Relaxed structures from a DFT study of the aqueous cleavage of the Si-N bond of Si(OH)3-NHBH2 (a cluster model of SiBN) by acid hydrolysis with H3O⁺; 3 further explicit waters

They can include metastable forms and fragments. Learned potentials proposed many of the starting structures.

The reactants' complex (1 B, 15 H, 1 N, 7 O and 1 Si atoms, charge +1, singlet), relaxed in B3LYP-D4 in a continuum of water:
25
pbc="F F F"
B -3.036 2.504 0.944
N -2.364 1.94 -0.152
Si -1.036 0.841 -0.075
O -1.399 -0.462 0.868
O -0.668 0.472 -1.606
O 0.295 1.497 0.639
O 2.866 0.698 0.126
O 0.569 -2.185 1.722
O 2.261 -1.76 -0.138
O 0.758 -1.75 -2.295
H -2.682 2.213 2.064
H -3.952 3.271 0.766
H -2.676 2.209 -1.086
H -2.254 -0.905 0.749
H -0.145 -0.33 -1.846
H 0.244 1.77 1.569
H 1.972 1.091 0.272
H 2.555 -0.77 -0.053
H 3.202 1.104 -0.688
H 0.89 -1.913 2.596
H -0.174 -1.573 1.506
H 1.719 -1.82 -0.986
H 1.605 -1.945 0.642
H 0.201 -2.538 -2.41
H 1.248 -1.656 -3.129

The products' complex (1 B, 15 H, 1 N, 7 O and 1 Si atoms, charge +1, singlet), relaxed in B3LYP-D4 in a continuum of water:
25
pbc="F F F"
B -2.277 2.165 1.515
N -2.037 0.948 2.133
Si 1.629 0.444 0.45
O 0.652 -0.532 1.351
O 2.69 -0.349 -0.479
O 2.534 1.422 1.382
O -1.385 -1.835 -0.117
O -0.599 -0.578 -2.156
O 0.579 1.231 -0.55
O 1.676 -1.738 -2.664
H -1.469 2.616 0.731
H -3.287 2.783 1.759
H -2.68 0.533 2.803
H 1.033 -1.05 2.078
H 2.378 -0.877 -1.25
H 2.13 1.89 2.128
H -2.262 -1.557 0.193
H -1.008 -1.138 -1.369
H -1.203 0.385 1.969
H 0.224 -1.084 -2.47
H -0.235 0.236 -1.702
H -0.121 1.785 -0.156
H -0.747 -1.458 0.531
H 2.102 -1.535 -3.514
H 1.684 -2.708 -2.594

An intermediate (1 B, 15 H, 1 N, 7 O and 1 Si atoms, charge +1, singlet), relaxed in B3LYP-D4 in a continuum of water:
25
pbc="F F F"
B -1.312 2.637 1.215
N -0.151 2.037 0.557
Si 0.225 0.17 1.123
O 0.241 0.66 2.696
O -1.197 -0.271 0.418
O 1.615 0.279 0.239
O 0.104 -1.459 -2.531
O 0.546 -3.105 -0.448
O 0.55 -1.634 1.591
O -0.367 1.312 -2.276
H -1.138 3.34 2.172
H -2.404 2.395 0.781
H 0.716 2.554 0.732
H 0.356 -0.01 3.386
H -1.485 -1.192 0.496
H 2.174 -0.509 0.178
H -0.028 -0.491 -2.407
H 0.772 -1.535 -3.229
H -0.271 1.917 -0.467
H 0.378 -2.505 -1.227
H -0.186 -3.742 -0.442
H 0.556 -2.299 0.78
H 1.316 -1.843 2.154
H -1.247 1.485 -2.648
H 0.239 1.813 -2.844
